Relaxed structures from a DFT study of these cases:
- solid W(C10H16Si)(CO)3 (C10H16Si has SMILES Cc1ccc([Si](C)(C)C)cc1); molecular crystal, 4 formula units per primitive cell, hypothetical packing copied from the Cr analogue
- gaseous W(C10H16Si)(CO)3 (C10H16Si has SMILES Cc1ccc([Si](C)(C)C)cc1); 4 formula units per primitive cell, hypothetical packing copied from the Cr analogue

They can include metastable forms, forms that only their symmetry keeps from distorting, and reference structures, such as a clean host or a free molecule. Many lattices were held, and may come from another functional.

The crystal (W(C10H16Si)(CO)3), relaxed in rev-vdW-DF2 with the lattice free:
{"group": "P2_1/c", "cell": {"a": 6.913, "b": 17.714, "c": 12.51, "beta": 111.22}, "sites": [["C", "4e", 0.0062, 0.6294, 0.138], ["C", "4e", 0.0392, 0.1708, 0.799], ["C", "4e", 0.0537, 0.2227, 0.0365], ["C", "4e", 0.056, 0.1472, 0.0751], ["C", "4e", 0.2149, 0.0652, 0.6039], ["C", "4e", 0.2396, 0.2349, 0.5559], ["C", "4e", 0.2487, 0.1095, 0.1312], ["C", "4e", 0.2553, 0.0289, 0.1698], ["C", "4e", 0.2613, 0.0483, 0.9064], ["C", "4e", 0.4306, 0.2265, 0.1145], ["C", "4e", 0.4359, 0.1511, 0.154], ["C", "4e", 0.4623, 0.1739, 0.8854], ["C", "4e", 0.4759, 0.12, 0.4659], ["H", "4e", 0.0002, 0.1694, 0.2958], ["H", "4e", 0.0247, 0.572, 0.1744], ["H", "4e", 0.0689, 0.0712, 0.6197], ["H", "4e", 0.0896, 0.6169, 0.4417], ["H", "4e", 0.0967, 0.7482, 0.5109], ["H", "4e", 0.1322, 0.5052, 0.6081], ["H", "4e", 0.1473, 0.6419, 0.1194], ["H", "4e", 0.2217, 0.0073, 0.573], ["H", "4e", 0.2314, 0.0263, 0.2523], ["H", "4e", 0.3441, 0.0723, 0.6865], ["H", "4e", 0.3846, 0.6265, 0.9559], ["H", "4e", 0.4061, 0.0031, 0.1815], ["H", "4e", 0.4153, 0.6231, 0.3037], ["H", "4e", 0.4219, 0.7447, 0.8695], ["H", "4e", 0.4769, 0.0621, 0.4338], ["H", "4e", 0.488, 0.1596, 0.4006], ["O", "4e", 0.0903, 0.6823, 0.7915], ["O", "4e", 0.268, 0.516, 0.3832], ["O", "4e", 0.4065, 0.6866, 0.6517], ["Si", "4e", 0.2314, 0.1362, 0.496], ["W", "4e", 0.25, 0.1534, 0.9513]]}

A free molecule (13 C, 16 H, 3 O, 1 Si and 1 W atoms), relaxed in rev-vdW-DF2:
34
pbc="F F F"
H -4.039 -1.737 -1.854
H -2.821 -1.778 -3.154
H -2.842 -3.056 -1.912
H -0.927 1.965 3.281
H -0.907 3.241 2.041
H 0.348 3.207 3.303
H 2.475 -0.326 1.987
H 1.245 -0.278 3.275
H 2.533 0.937 3.241
H 2.512 1.954 -0.23
H 2.569 3.171 1.069
H 1.302 3.26 -0.166
H -1.996 -2.608 0.403
H -1.945 0.508 -2.628
H -0.453 -1.262 1.811
H -0.402 1.852 -1.218
O 2.522 -2.796 0.31
O 0.212 -3.339 -3.43
O 2.573 0.346 -2.745
C 1.703 -2.192 -0.273
C 0.282 -2.523 -2.59
C 1.734 -0.24 -2.171
C -2.989 -1.981 -2.087
C -0.268 2.575 2.643
C 1.857 0.345 2.604
C 1.893 2.561 0.448
C -1.672 -1.625 0.06
C -1.644 0.133 -1.649
C -0.79 -0.846 0.859
C -0.761 0.895 -0.834
C -2.072 -1.16 -1.228
C -0.338 0.453 0.461
Si 0.813 1.492 1.548
W 0.294 -1.147 -1.175

A free molecule (13 C, 16 H, 3 O, 1 Si and 1 W atoms), relaxed in rev-vdW-DF2:
34
pbc="F F F"
H 2.153 3.703 -2.107
H 3.194 2.282 -2.372
H 1.761 2.54 -3.399
H -2.917 1.336 2.25
H -1.551 1.314 3.389
H -2.896 0.165 3.589
H -2.126 -2.348 0.166
H -3.278 -0.991 0.167
H -3.273 -2.144 1.515
H 0.326 -2.359 2.164
H -0.853 -2.248 3.493
H 0.463 -1.066 3.386
H -0.532 2.044 -2.546
H 2.946 1.513 0.008
H -1.908 0.734 -0.942
H 1.568 0.21 1.612
O -1.161 -2.339 -2.777
O 2.856 -0.755 -3.766
O 2.187 -3.025 -0.018
C -0.366 -1.66 -2.246
C 2.121 -0.688 -2.855
C 1.714 -2.084 -0.533
C 2.153 2.634 -2.377
C -2.265 0.677 2.844
C -2.623 -1.604 0.807
C -0.249 -1.655 2.786
C -0.078 1.668 -1.628
C 1.882 1.369 -0.186
C -0.858 0.917 -0.703
C 1.086 0.626 0.726
C 1.314 1.861 -1.401
C -0.317 0.408 0.52
Si -1.374 -0.569 1.75
W 0.902 -0.467 -1.318
